Relaxed point defects in NaInMg2Te4 (Pmn21)

Each is one defect in a periodic cell, named by the atoms that it adds and removes. Nearby atoms may have rearranged, and its site needn't be the most stable one. Unless it was free, the lattice is the bulk crystal's, which may come from another functional.

Te in place of one Na atom (In6Mg12Na5Te25, charge +3), relaxed in r2SCAN+rVV10:
48
Lattice="0 7.9385 -7.5587 9.4757 0 -7.5587 -9.4757 -7.9385 -7.5587" pbc="T T T"
Te -0.011 -1.319 -19.644
In -0.016 1.367 -18.965
Te -0.008 -6.362 -16.062
Te -0.021 1.651 -16.06
Te 7.015 5.262 -16.081
Te -2.551 -2.676 -16.037
Te -4.797 1.342 -15.956
Te 4.804 1.372 -15.863
Te 0.004 -1.304 -15.218
Mg -2.536 2.672 -15.062
Mg 2.507 2.741 -15.094
Mg -2.387 -5.431 -15.041
In -4.876 -1.252 -14.99
Te 4.74 6.275 -12.363
Te -2.316 -5.315 -12.267
Te 2.279 -5.313 -12.296
Te 4.786 -1.592 -12.283
Te 0.013 -1.243 -12.291
Te 7.216 2.644 -12.303
Te -2.311 2.719 -12.323
Te 2.362 2.706 -12.337
Te -4.763 -1.523 -12.242
Na -4.809 -6.788 -11.435
Mg -7.171 -2.672 -11.423
Mg -2.416 -2.707 -11.439
Mg 2.434 -2.723 -11.4
In 0.031 1.669 -11.366
Mg 7.132 5.253 -11.431
Na 4.77 1.247 -11.282
Na -4.717 1.293 -11.281
Mg 2.36 5.322 -11.341
Te -2.532 -2.738 -8.65
Te 2.369 -2.642 -8.631
Te 0.019 1.482 -8.6
Te 2.61 5.163 -8.564
Te -6.906 -2.638 -8.518
Te 4.733 1.276 -8.284
Na 0.094 6.608 -7.652
In 4.714 -1.439 -7.596
Mg -7.143 -5.349 -7.504
Na -0.098 -1.328 -7.483
In -4.581 -1.248 -7.456
Mg 2.389 2.576 -7.527
Mg -2.299 2.682 -7.538
Te 2.258 2.672 -4.744
Te 0.025 -1.292 -4.488
Mg -2.291 -2.624 -3.719
In 0.001 1.405 -3.742

Te in place of one Na atom (In6Mg12Na5Te25, charge -1), loosely relaxed in r2SCAN+rVV10:
48
Lattice="0 7.9385 -7.5587 9.4757 0 -7.5587 -9.4757 -7.9385 -7.5587" pbc="T T T"
Te 0.011 -1.393 -19.707
In 0.009 1.349 -19.37
Te -0.021 2.442 -16.804
Te 0.031 -6.375 -16.146
Te 2.263 -2.575 -16.052
Te -2.292 -2.59 -16.037
Te 7.043 5.255 -16.028
Te -4.637 1.231 -15.868
Te 4.663 1.23 -15.693
Mg -2.434 -5.254 -15.366
In -4.64 -1.47 -15.08
Mg -2.24 2.336 -14.884
Mg 2.181 2.316 -14.886
Te -0.036 0.417 -14.74
Te -2.305 -5.259 -12.596
Te 2.345 -5.281 -12.553
Te 4.69 -1.661 -12.269
Te -4.704 -1.607 -12.26
Te 7.207 2.722 -12.277
Te 4.73 6.383 -12.28
Te -2.35 2.678 -12.098
Te 2.208 2.739 -12.127
Te -0.015 -1.323 -12.04
Na 4.718 1.225 -11.467
Na -4.656 -6.637 -11.337
Mg -2.352 -2.777 -11.285
Mg 2.327 -2.783 -11.275
Mg -7.096 -2.663 -11.254
Mg 2.328 5.368 -11.278
Na -4.851 1.225 -11.18
In -0.051 1.396 -11.179
Mg 7.102 5.324 -11.24
Te -2.63 -2.91 -8.479
Te 2.571 -2.915 -8.463
Te 2.53 5.226 -8.504
Te 4.691 1.242 -8.41
Te -0.042 1.45 -8.368
Mg -6.991 -5.224 -7.769
Na -0.034 -1.52 -7.688
Mg 2.383 2.605 -7.559
Na 0.067 6.663 -7.604
In -4.828 -1.528 -7.538
In 4.717 -1.434 -7.538
Mg -2.443 2.63 -7.515
Te 2.304 2.678 -4.758
Te -0.03 -1.305 -4.589
In 0.012 1.397 -3.815
Mg -2.369 -2.62 -3.695

Te in place of one Na atom (In6Mg12Na5Te25, charge -3), loosely relaxed in r2SCAN+rVV10:
48
Lattice="0 7.9385 -7.5587 9.4757 0 -7.5587 -9.4757 -7.9385 -7.5587" pbc="T T T"
Te 0.066 -1.39 -19.67
In 0.071 1.382 -19.318
Te 0.068 -6.417 -16.205
Te -2.233 -2.604 -16.061
Te 2.206 -2.631 -16.081
Te 7.064 5.258 -16.016
Te -4.535 1.222 -15.916
Te 4.602 1.217 -15.596
Mg -2.439 -5.285 -15.511
In -4.565 -1.458 -15.078
Mg -2.02 2.342 -15.022
Mg 1.99 2.334 -14.983
Te -0.013 0.408 -14.63
Te -2.265 -5.382 -12.764
Te 2.509 -5.484 -12.618
Te -4.552 -1.754 -12.258
Te -2.42 2.705 -12.202
Te 7.169 2.701 -12.248
Te 2.245 2.815 -12.193
Te 4.778 6.455 -12.209
Te 4.523 -1.741 -12.134
In -0.055 1.232 -11.89
Na 4.632 1.175 -11.521
Na -4.621 -6.553 -11.358
Mg -7.014 -2.67 -11.278
Mg 2.325 5.395 -11.289
Mg 7.143 5.323 -11.249
Mg -2.185 -3.07 -11.139
Mg 2.198 -3.115 -11.086
Te 0.014 -1.43 -11.099
Na -4.698 1.057 -11.083
Te -0.022 -4.843 -9.604
Te -0.086 1.679 -8.575
Te 2.585 5.268 -8.503
Te 4.648 1.252 -8.442
Te -2.778 -2.919 -8.348
Te 2.652 -2.904 -8.293
Na -0.071 -1.327 -7.937
Mg -6.916 -5.273 -7.823
Mg 2.278 2.611 -7.62
Na 0.087 6.642 -7.577
In 4.782 -1.402 -7.476
Mg -2.419 2.593 -7.511
In -4.955 -1.546 -7.395
Te 2.3 2.674 -4.802
Te -0.064 -1.322 -4.674
In 0.009 1.37 -3.877
Mg -2.429 -2.646 -3.708

Te in place of one Na atom (In6Mg12Na5Te25, charge +2, atomic moments summing to 0.6 μB), relaxed in r2SCAN+rVV10:
48
Lattice="0 7.9385 -7.5587 9.4757 0 -7.5587 -9.4757 -7.9385 -7.5587" pbc="T T T"
Te -0.024 -1.284 -19.682
In -0.006 1.396 -18.903
Te 0.003 -6.257 -16.08
Te -2.669 -2.706 -16.084
Te 0.012 1.514 -16.07
Te 7.037 5.276 -16.102
Te -4.752 1.354 -15.975
Te 4.816 1.383 -15.832
Mg -2.429 -5.389 -15.076
Mg -2.418 2.64 -15.132
Mg 2.433 2.669 -15.123
Te -0.038 -1.799 -14.966
In -4.901 -1.246 -15.019
Te -2.308 2.714 -12.362
Te 4.73 6.271 -12.358
Te -2.295 -5.291 -12.3
Te 2.273 -5.299 -12.346
Te 4.775 -1.573 -12.293
Te -4.773 -1.497 -12.257
Te 2.314 2.704 -12.348
Te 7.223 2.671 -12.299
Te -0.013 -1.265 -12.112
Na -4.783 -6.77 -11.461
Mg -2.455 -2.713 -11.373
Mg 2.429 -2.73 -11.391
Mg -7.188 -2.635 -11.432
In 0.001 1.61 -11.367
Mg 7.146 5.288 -11.416
Na -4.724 1.33 -11.262
Na 4.748 1.277 -11.324
Mg 2.346 5.304 -11.325
Te -2.445 -2.702 -8.594
Te 2.423 -2.69 -8.624
Te -6.835 -2.62 -8.574
Te 0.015 1.511 -8.587
Te 2.498 5.221 -8.538
Te 4.714 1.259 -8.305
Mg -7.076 -5.276 -7.561
In 4.725 -1.456 -7.593
Na 0.032 6.733 -7.632
In -4.56 -1.263 -7.481
Na 0.01 -1.3 -7.49
Mg 2.386 2.611 -7.544
Mg -2.294 2.701 -7.529
Te 2.272 2.694 -4.757
Te 0.022 -1.277 -4.488
Mg -2.303 -2.633 -3.754
In 0.014 1.424 -3.749

Te in place of one Na atom (In6Mg12Na5Te25, charge -2, atomic moments summing to 0.6 μB), relaxed in r2SCAN+rVV10:
48
Lattice="0 7.9385 -7.5587 9.4757 0 -7.5587 -9.4757 -7.9385 -7.5587" pbc="T T T"
Te 0.038 -1.394 -19.645
In 0.052 1.357 -19.233
Te 0.004 2.864 -16.904
Te 0.059 -6.413 -16.218
Te 2.202 -2.616 -16.054
Te 7.097 5.275 -16.052
Te -2.239 -2.585 -16.025
Te -4.591 1.215 -15.878
Te 4.639 1.225 -15.636
Mg -2.389 -5.258 -15.401
In -4.607 -1.483 -15.083
Mg -2.149 2.333 -14.934
Mg 2.107 2.332 -14.914
Te -0.022 0.425 -14.582
Te -2.273 -5.376 -12.64
Te 2.437 -5.435 -12.558
Te -4.635 -1.729 -12.263
Te 7.205 2.716 -12.321
Te 4.589 -1.702 -12.182
Te 4.78 6.425 -12.241
Te -2.429 2.707 -12.136
Te 2.269 2.796 -12.147
Te 0.002 -1.526 -11.635
In -0.054 1.341 -11.578
Na 4.712 1.199 -11.502
Na -4.676 -6.591 -11.337
Mg -7.066 -2.699 -11.258
Mg 2.314 5.423 -11.329
Mg -2.317 -2.982 -11.161
Mg 7.129 5.3 -11.225
Mg 2.302 -3.018 -11.113
Na -4.774 1.073 -11.116
Te -0.054 1.552 -8.602
Te 2.548 5.263 -8.541
Te -2.749 -2.915 -8.378
Te 4.712 1.278 -8.429
Te 2.668 -2.887 -8.337
Na -0.049 -1.45 -8.11
Mg -6.967 -5.263 -7.774
Mg 2.33 2.609 -7.661
Mg -2.405 2.616 -7.578
In 4.812 -1.383 -7.503
Na 0.096 6.668 -7.544
In -4.935 -1.53 -7.44
Te -0.048 -1.31 -4.759
Te 2.284 2.671 -4.84
In 0.007 1.36 -3.895
Mg -2.378 -2.595 -3.738

Te in place of one Mg atom (In6Mg11Na6Te25, charge +2), relaxed in r2SCAN+rVV10:
48
Lattice="0 7.9385 -7.5587 9.4757 0 -7.5587 -9.4757 -7.9385 -7.5587" pbc="T T T"
Te 0.001 -1.319 -19.633
In -0.09 1.347 -18.86
Te -0.15 -6.403 -16.166
Te -2.476 -2.698 -16.131
Te 2.458 -2.532 -16.092
Te 0.078 1.563 -16.09
Te 6.993 5.255 -16.097
Te -4.511 1.199 -15.944
Te 4.724 1.293 -15.917
Mg -2.515 -5.246 -15.059
In -4.754 -1.539 -15.078
Na -0.12 -1.236 -15.07
Mg -2.243 2.721 -15.063
Mg 2.437 2.663 -15.061
Te -2.256 -5.216 -12.296
Te -4.747 -1.588 -12.296
Te 4.749 -1.592 -12.271
Te -2.249 2.696 -12.311
Te 2.283 2.671 -12.298
Te 7.187 2.68 -12.347
Te 4.73 6.319 -12.326
Te 2.263 -5.208 -12.237
Te -0.028 -1.256 -12.092
Na -4.719 -6.719 -11.466
Mg -7.14 -2.688 -11.424
Na -4.657 1.246 -11.365
Mg 7.104 5.271 -11.365
Mg -2.336 -2.61 -11.316
Mg 2.315 -2.476 -11.307
Na 4.744 1.269 -11.327
In 0.012 1.439 -11.293
Mg 2.352 5.274 -11.338
Te 2.466 -2.709 -8.557
Te -2.467 -2.672 -8.542
Te -0.006 1.579 -8.512
Te 2.439 5.261 -8.543
Te 4.723 1.275 -8.308
Te -7.045 -5.296 -7.594
In 4.727 -1.426 -7.552
Na 0.02 -1.263 -7.564
Mg 2.389 2.643 -7.58
Mg -2.397 2.653 -7.582
In -4.617 -1.334 -7.458
Na -0.025 6.608 -7.535
Te 2.295 2.658 -4.767
Te 0.004 -1.329 -4.529
In -0.009 1.382 -3.937
Mg -2.33 -2.656 -3.746

Te in place of one Mg atom (In6Mg11Na6Te25, charge +1, atomic moments summing to 0.6 μB), relaxed in r2SCAN+rVV10:
48
Lattice="0 7.9385 -7.5587 9.4757 0 -7.5587 -9.4757 -7.9385 -7.5587" pbc="T T T"
Te -0.067 -1.339 -19.705
In -0.126 1.307 -18.842
Te -2.496 -2.781 -16.154
Te 2.428 -2.428 -16.196
Te 0.011 -6.219 -16.105
Te 0.086 1.498 -16.059
Te 7.004 5.308 -16.086
Te -4.393 1.115 -16.041
Te 4.783 1.351 -15.91
Mg -2.443 -5.343 -15.093
In -4.743 -1.566 -15.123
Mg -2.227 2.68 -15.072
Mg 2.442 2.652 -15.094
Na -0.158 -1.319 -15.048
Te -2.28 -5.237 -12.305
Te -4.752 -1.597 -12.339
Te 4.713 -1.628 -12.328
Te 7.151 2.628 -12.348
Te -2.252 2.704 -12.309
Te 2.278 2.667 -12.317
Te 4.696 6.308 -12.298
Te 2.236 -5.292 -12.116
Te -0.025 -1.288 -12.066
Na -4.784 -6.693 -11.531
Mg -7.177 -2.66 -11.476
Na -4.658 1.225 -11.358
Mg 7.078 5.22 -11.381
Mg -2.358 -2.636 -11.318
Mg 2.317 -2.572 -11.294
Na 4.708 1.215 -11.314
In 0.009 1.421 -11.316
Mg 2.302 5.266 -11.324
Te -2.496 -2.693 -8.542
Te 2.434 -2.691 -8.526
Te -0.007 1.571 -8.532
Te 2.399 5.266 -8.531
Te 4.699 1.271 -8.284
Mg -2.356 2.701 -7.574
Mg 2.364 2.651 -7.565
Na -0.013 6.803 -7.623
In 4.703 -1.431 -7.526
In -4.686 -1.31 -7.537
Na -0.027 -1.259 -7.533
Te -6.511 -5.051 -7.395
Te 2.22 2.672 -4.781
Te -0.021 -1.291 -4.501
Mg -2.353 -2.636 -3.751
In -0.047 1.416 -3.772

Te in place of one In atom (In5Mg12Na6Te25, charge +1), relaxed in r2SCAN+rVV10:
48
Lattice="0 7.9385 -7.5587 9.4757 0 -7.5587 -9.4757 -7.9385 -7.5587" pbc="T T T"
Te -0.016 -1.5 -19.72
Te -0.016 1.393 -18.892
Te 0.01 -6.349 -16.088
Te -2.459 -2.667 -16.107
Te 2.474 -2.65 -16.104
Te 6.997 5.248 -16.093
Te 0 1.655 -15.958
Te -4.728 1.289 -15.866
Te 4.759 1.293 -15.894
Mg -2.399 -5.29 -15.209
In -4.741 -1.424 -15.118
Na -0.001 -1.273 -15.141
Mg -2.47 2.703 -15.051
Mg 2.493 2.692 -15.08
Te -2.36 -5.177 -12.359
Te 2.331 -5.148 -12.374
Te -4.721 -1.609 -12.324
Te 4.748 -1.644 -12.322
Te 7.188 2.611 -12.325
Te -2.263 2.688 -12.286
Te 2.279 2.675 -12.315
Te 4.731 6.339 -12.313
Te -0.001 -1.261 -12.12
Na -4.723 1.236 -11.355
Na -4.791 -6.717 -11.334
Mg -7.077 -2.701 -11.318
Mg -2.322 -2.554 -11.29
Mg 2.33 -2.543 -11.297
Na 4.716 1.21 -11.345
In 0.009 1.429 -11.304
Mg 7.056 5.192 -11.331
Mg 2.339 5.283 -11.339
Te 2.481 5.252 -8.554
Te -2.462 -2.667 -8.525
Te 2.463 -2.667 -8.533
Te 0.01 1.585 -8.521
Te 4.738 1.291 -8.309
Mg -7.066 -5.27 -7.649
Mg -2.38 2.648 -7.557
Mg 2.401 2.655 -7.565
Na 0.004 6.664 -7.648
In -4.73 -1.391 -7.544
In 4.744 -1.408 -7.544
Na 0.007 -1.252 -7.54
Te 2.266 2.675 -4.776
Te 0.007 -1.3 -4.522
Mg -2.323 -2.644 -3.754
In 0.004 1.396 -3.773

Te in place of one In atom (In5Mg12Na6Te25, charge +2, atomic moments summing to 0.6 μB), relaxed in r2SCAN+rVV10:
48
Lattice="0 7.9385 -7.5587 9.4757 0 -7.5587 -9.4757 -7.9385 -7.5587" pbc="T T T"
Te -0.015 -1.49 -19.792
Te 0.013 1.418 -18.986
Te 2.402 -2.642 -16.15
Te 0.029 1.86 -16.175
Te -2.342 -2.612 -16.139
Te 0.012 -6.38 -15.993
Te 4.803 1.253 -15.981
Te 6.936 5.203 -16.049
Te -4.784 1.282 -15.777
Mg -2.371 -5.224 -15.201
In -4.684 -1.477 -15.193
Na 0.038 -1.045 -15.221
Mg 2.605 2.733 -15.153
Mg -2.521 2.711 -15.081
Te 4.616 -2.026 -12.394
Te -4.659 -1.901 -12.402
Te 2.347 2.619 -12.381
Te -2.291 -5.077 -12.306
Te 7.113 2.543 -12.275
Te -2.254 2.629 -12.32
Te 2.368 -4.986 -12.239
Te -0.015 -1.196 -12.201
Te 4.751 6.468 -12.246
Na -4.72 1.039 -11.512
Na 4.69 0.935 -11.394
Mg 2.39 5.242 -11.399
Mg 7.032 5.167 -11.358
Na -4.827 -6.563 -11.266
Mg -7.107 -2.74 -11.348
In 0.044 1.468 -11.324
Mg -2.229 -2.46 -11.174
Mg 2.173 -2.395 -11.086
Te 0.032 1.62 -8.553
Te 2.542 5.205 -8.609
Te -2.445 -2.623 -8.442
Te 2.432 -2.55 -8.366
Te 4.79 1.331 -8.354
Na 0.023 6.573 -7.775
Mg -7.101 -5.216 -7.555
In -4.799 -1.413 -7.598
Mg 2.434 2.633 -7.586
In 4.78 -1.323 -7.47
Mg -2.365 2.608 -7.515
Na -0.041 -1.135 -7.375
Te 2.147 2.653 -4.804
Te -0.029 -1.352 -4.383
Mg -2.353 -2.737 -3.702
In -0.053 1.363 -3.687

Na in place of one Te atom (In6Mg12Na7Te23, charge +1), relaxed in r2SCAN+rVV10:
48
Lattice="0 7.9385 -7.5587 9.4757 0 -7.5587 -9.4757 -7.9385 -7.5587" pbc="T T T"
Te -0.008 -1.06 -19.412
In 0.815 1.857 -18.996
Te 2.369 -2.687 -16.074
Te 0.011 1.978 -16.146
Te 0.011 -6.469 -16.048
Te -2.429 -2.751 -16.005
Te 7.062 5.217 -16.004
Te -4.625 1.213 -15.886
Te 4.673 1.281 -15.883
Na -0.079 -0.869 -15.583
Mg -2.479 -5.384 -15.081
In -4.735 -1.477 -15.031
Mg -2.384 2.67 -14.981
Mg 2.371 2.581 -14.909
Na 0.302 -3.88 -14.09
Te -1.927 -5.19 -12.368
Te 4.687 -1.827 -12.306
Te 7.21 2.683 -12.285
Te -4.791 -1.452 -12.23
Te -0.015 -1.305 -12.182
Te -2.333 2.558 -12.177
Te 4.755 6.28 -12.165
Te 2.337 2.595 -12.13
Na -5.183 1.524 -11.46
Na -4.329 -6.71 -11.439
Mg -2.409 -2.657 -11.357
Mg -7.238 -2.544 -11.374
Na 4.831 1.071 -11.292
Mg 7.233 5.316 -11.261
In 0.01 1.388 -11.217
Mg 2.351 5.22 -11.186
Mg 2.29 -2.364 -11.065
Mg -6.926 -5.41 -9.074
Te -2.605 -2.733 -8.559
Te 2.523 -2.742 -8.378
Te 0.007 1.448 -8.402
Te 2.458 5.16 -8.387
Te 4.702 1.193 -8.227
In -4.796 -1.409 -7.551
Na -0.084 -1.455 -7.539
Mg -2.415 2.574 -7.536
In 4.797 -1.491 -7.394
Mg 2.402 2.549 -7.408
Na 0.027 6.594 -7.288
Te 0 -1.413 -4.493
Te 2.322 2.605 -4.491
Mg -2.338 -2.756 -3.674
In -0.102 1.276 -3.746

Na in place of one Te atom (In6Mg12Na7Te23, charge +3), relaxed in r2SCAN+rVV10:
48
Lattice="0 7.9385 -7.5587 9.4757 0 -7.5587 -9.4757 -7.9385 -7.5587" pbc="T T T"
Te -0.123 -1.339 -19.804
In -0.622 1.036 -18.591
Te -4.489 1.176 -16.189
Te 2.323 -2.585 -16.133
Te 0.053 2.005 -16.144
Te 0.141 -6.393 -15.996
Te 6.99 5.152 -16.015
Te -2.245 -2.681 -15.945
Te 4.787 1.253 -15.886
Mg -2.414 -5.404 -15.305
In -4.646 -1.447 -15.121
Na 0.021 -0.749 -15.058
Mg 2.59 2.619 -14.958
Mg -2.467 2.69 -15.028
Na 0.374 -3.831 -14.056
Te -2.028 -5.06 -12.479
Te 4.611 -1.981 -12.312
Te -4.766 -1.397 -12.311
Te -2.23 2.646 -12.264
Te 2.396 2.529 -12.196
Te 7.185 2.568 -12.246
Te 4.795 6.291 -12.087
Te -0.028 -1.306 -12.021
Na -4.552 -6.635 -11.819
Mg -7.171 -2.469 -11.391
Na -4.847 1.485 -11.369
Na 4.845 0.944 -11.308
Mg -2.455 -2.532 -11.221
In 0.035 1.449 -11.219
Mg 7.148 5.132 -11.188
Mg 2.399 5.155 -11.22
Mg 2.344 -1.929 -10.808
Mg -6.814 -5.326 -9.151
Te -2.583 -2.682 -8.478
Te 0.074 1.498 -8.423
Te 2.596 5.123 -8.431
Te 2.452 -2.666 -8.214
Te 4.739 1.14 -8.219
Na 0.062 6.571 -7.797
In -4.836 -1.413 -7.526
Mg -2.33 2.559 -7.492
Na -0.133 -1.319 -7.372
Mg 2.467 2.552 -7.425
In 4.822 -1.528 -7.3
Te 2.249 2.721 -4.535
Te 0.031 -1.41 -4.361
Mg -2.358 -2.705 -3.667
In -0.063 1.286 -3.691

Na in place of one Te atom (In6Mg12Na7Te23, charge -1), relaxed in r2SCAN+rVV10:
48
Lattice="0 7.9385 -7.5587 9.4757 0 -7.5587 -9.4757 -7.9385 -7.5587" pbc="T T T"
Te -0.049 -1.545 -19.476
In 0.822 1.485 -19.134
Na -0.025 -0.974 -16.414
Te -0.041 1.928 -16.185
Te -2.567 -2.762 -16.089
Te 2.507 -2.697 -16.052
Te 7.118 5.259 -16.006
Te 0.111 -6.205 -15.892
Te 4.703 1.361 -15.861
Te -4.837 1.316 -15.664
Mg -2.508 -5.433 -15.081
Mg -2.419 2.638 -14.97
Mg 2.331 2.661 -15.028
In -4.749 -1.409 -14.935
Na -0.12 -3.413 -14.234
Te -1.906 -5.253 -12.369
Te 4.796 -1.535 -12.285
Te 7.229 2.457 -12.262
Te 4.742 6.339 -12.301
Te -2.456 2.619 -12.166
Te 2.173 2.753 -12.249
Te -4.739 -1.58 -12.145
Te 0.09 -1.322 -12.088
Mg 2.45 -3.042 -11.79
Na -5.215 1.399 -11.387
Mg 7.077 5.078 -11.378
Mg -7.143 -2.824 -11.317
Mg -2.262 -2.693 -11.29
Na 4.615 1.282 -11.327
In -0.084 1.376 -11.299
Na -4.39 -6.647 -11.21
Mg 2.371 5.319 -11.2
Te 2.599 -2.832 -8.818
Te -2.514 -2.704 -8.496
Te -0.013 1.445 -8.466
Te 2.453 5.243 -8.404
Te 4.656 1.208 -8.296
Na 0.134 -1.492 -7.581
In 4.717 -1.532 -7.578
In -4.721 -1.331 -7.521
Mg -2.364 2.61 -7.514
Mg 2.334 2.599 -7.469
Na 0.04 6.778 -7.344
Mg -6.863 -5.023 -6.784
Te 2.427 2.49 -4.672
Te 0.04 -1.312 -4.451
Mg -2.324 -2.671 -3.707
In 0.097 1.382 -3.586

Na in place of one Te atom (In6Mg12Na7Te23, charge +2, atomic moments summing to 0.5 μB), relaxed in r2SCAN+rVV10:
48
Lattice="0 7.9385 -7.5587 9.4757 0 -7.5587 -9.4757 -7.9385 -7.5587" pbc="T T T"
Te -0.063 -1.268 -19.512
In 0.283 1.473 -18.821
Te 2.392 -2.688 -16.075
Te 0.037 -6.445 -16.046
Te -2.409 -2.763 -15.975
Te 0.035 1.933 -16.043
Te 7.045 5.217 -15.995
Te -4.614 1.198 -15.89
Te 4.716 1.281 -15.911
Na -0.05 -0.922 -15.518
Mg -2.471 -5.425 -15.161
In -4.73 -1.493 -15.034
Mg -2.432 2.697 -14.989
Mg 2.477 2.612 -14.928
Na 0.308 -3.859 -14.073
Te -1.987 -5.143 -12.396
Te 4.682 -1.85 -12.323
Te 7.231 2.653 -12.316
Te -4.782 -1.461 -12.234
Te -0.031 -1.25 -12.209
Te -2.314 2.632 -12.201
Te 2.375 2.598 -12.156
Te 4.736 6.311 -12.155
Na -4.367 -6.7 -11.432
Mg -7.184 -2.586 -11.354
Na -5.057 1.486 -11.439
Mg -2.388 -2.582 -11.309
Na 4.879 1.063 -11.331
In 0.012 1.456 -11.256
Mg 2.356 5.218 -11.193
Mg 7.115 5.219 -11.217
Mg 2.316 -1.96 -10.975
Mg -6.899 -5.411 -9.093
Te -2.565 -2.707 -8.539
Te 2.508 -2.713 -8.378
Te 0.036 1.454 -8.447
Te 2.477 5.152 -8.399
Te 4.7 1.174 -8.265
In -4.78 -1.397 -7.555
Mg -2.369 2.574 -7.563
Na -0.069 -1.412 -7.484
In 4.795 -1.49 -7.379
Mg 2.416 2.549 -7.427
Na 0.034 6.601 -7.415
Te 0.008 -1.404 -4.464
Te 2.341 2.595 -4.503
Mg -2.338 -2.699 -3.651
In -0.079 1.281 -3.745

Na in place of one In atom (In5Mg12Na7Te24, charge -1, atomic moments summing to 0.6 μB), relaxed in r2SCAN+rVV10:
48
Lattice="0 7.9385 -7.5587 9.4757 0 -7.5587 -9.4757 -7.9385 -7.5587" pbc="T T T"
Te 0.012 -1.713 -19.768
Na 0 0.893 -18.477
Te 0.014 -6.263 -16.249
Te -2.504 -2.608 -16.242
Te 7.032 5.33 -16.074
Te 4.668 1.35 -15.946
Te -4.719 1.374 -15.841
Te -0.028 1.589 -15.67
Mg -2.33 -5.159 -15.179
In -4.725 -1.353 -15.12
Na -0.009 -1.324 -15.078
Mg 2.345 2.662 -14.961
Mg -2.374 2.682 -14.904
Te -1.752 -5.061 -12.469
Te 1.724 -5.096 -12.513
Te 4.696 -1.651 -12.383
Te 7.126 2.422 -12.421
Te -4.746 -1.567 -12.322
Te 4.798 6.379 -12.275
Te 2.328 2.753 -12.173
Te -2.435 2.678 -12.11
Te -0.005 -1.169 -12.027
Mg -7.125 -2.869 -11.49
Na -5.179 1.364 -11.467
Mg 7.157 5.052 -11.492
Na -4.265 -6.596 -11.373
Mg 2.283 -2.631 -11.364
Mg -2.32 -2.58 -11.343
In -0.025 1.526 -11.315
Mg 2.385 5.37 -11.266
Na 4.674 1.13 -11.242
Te -6.993 -2.602 -8.686
Te 2.53 -2.709 -8.562
Te -2.487 -2.706 -8.545
Te 0.016 1.619 -8.5
Te 2.438 5.333 -8.484
Te 4.8 1.346 -8.238
Mg -7.087 -5.17 -7.658
In -4.741 -1.357 -7.631
Na 0.027 -1.286 -7.645
Mg -2.425 2.668 -7.646
In 4.741 -1.381 -7.508
Mg 2.416 2.698 -7.549
Na -0.013 6.836 -7.526
Te 2.469 2.415 -4.775
Te 0.006 -1.371 -4.584
In 0.039 1.357 -3.896
Mg -2.375 -2.61 -3.744

Mg in place of one Te atom (In6Mg13Na6Te23, charge +2), relaxed in r2SCAN+rVV10:
48
Lattice="0 7.9385 -7.5587 9.4757 0 -7.5587 -9.4757 -7.9385 -7.5587" pbc="T T T"
Te 0.025 -1.004 -19.435
In 0.965 1.95 -18.933
Na -0.13 -0.748 -16.366
Te -0.009 2.128 -16.123
Te 0.035 -6.343 -16.012
Te -2.443 -2.774 -16.033
Te -4.529 1.109 -16.024
Te 2.227 -2.758 -15.877
Te 7.128 5.189 -15.943
Te 4.657 1.238 -15.805
Mg -2.534 -5.463 -15.184
In -4.777 -1.483 -14.958
Mg -2.43 2.601 -14.896
Mg 2.379 2.557 -14.846
Mg -0.175 -3.432 -14.35
Te -1.695 -5.036 -12.529
Te 7.225 2.67 -12.277
Te 4.688 -1.87 -12.205
Te -4.806 -1.446 -12.164
Te -0.005 -1.378 -12.162
Te -2.312 2.565 -12.114
Te 2.353 2.614 -12.081
Te 4.775 6.339 -12.146
Na -4.211 -6.612 -11.613
Mg 7.251 5.317 -11.361
Mg -7.265 -2.563 -11.292
Mg -2.421 -2.615 -11.279
Na 4.83 1.059 -11.288
Na -5.108 1.534 -11.347
In 0.038 1.378 -11.208
Mg 2.377 5.253 -11.163
Mg 2.281 -2.537 -11.051
Mg -6.843 -5.445 -9.034
Te -2.788 -2.838 -8.531
Te 2.557 -2.796 -8.351
Te 0.001 1.284 -8.394
Te 2.466 5.122 -8.358
Te 4.654 1.143 -8.207
Na -0.145 -1.668 -7.529
Mg -2.376 2.517 -7.534
In 4.824 -1.551 -7.384
In -4.866 -1.418 -7.413
Mg 2.341 2.499 -7.397
Na 0.083 6.686 -7.329
Te 0.026 -1.378 -4.464
Te 2.362 2.632 -4.45
In -0.067 1.309 -3.722
Mg -2.287 -2.739 -3.611

Mg in place of one Te atom (In6Mg13Na6Te23, charge +3, atomic moments summing to 0.5 μB), relaxed in r2SCAN+rVV10:
48
Lattice="0 7.9385 -7.5587 9.4757 0 -7.5587 -9.4757 -7.9385 -7.5587" pbc="T T T"
Te -0.024 -1.168 -19.507
In 0.421 1.606 -18.81
Na -0.124 -0.853 -16.354
Te -4.497 1.096 -16.084
Te 0.078 -6.331 -15.966
Te -2.441 -2.79 -16
Te 0.028 2.023 -16.033
Te 2.266 -2.758 -15.891
Te 7.087 5.173 -15.934
Te 4.712 1.239 -15.834
Mg -2.52 -5.497 -15.263
In -4.78 -1.47 -14.964
Mg -2.476 2.636 -14.937
Mg 2.483 2.583 -14.867
Mg -0.128 -3.434 -14.356
Te -1.757 -4.976 -12.547
Te 7.243 2.626 -12.277
Te 4.692 -1.914 -12.218
Te -4.804 -1.411 -12.171
Te -0.015 -1.323 -12.224
Te -2.281 2.611 -12.168
Te 2.41 2.595 -12.105
Te 4.764 6.348 -12.121
Na -4.274 -6.604 -11.686
Mg -7.204 -2.577 -11.277
Na 4.879 1.019 -11.289
In 0.053 1.433 -11.257
Na -5.023 1.543 -11.338
Mg 7.15 5.226 -11.306
Mg -2.406 -2.516 -11.248
Mg 2.391 5.225 -11.161
Mg 2.299 -2.097 -10.931
Mg -6.807 -5.448 -9.063
Te -2.734 -2.789 -8.519
Te 0.034 1.315 -8.446
Te 2.493 5.109 -8.362
Te 2.501 -2.75 -8.313
Te 4.657 1.112 -8.214
Mg -2.331 2.509 -7.535
Na -0.167 -1.56 -7.447
In -4.85 -1.401 -7.413
Mg 2.364 2.497 -7.402
Na 0.075 6.651 -7.446
In 4.809 -1.565 -7.346
Te 2.357 2.641 -4.462
Te 0.045 -1.377 -4.405
In -0.042 1.307 -3.684
Mg -2.277 -2.719 -3.592
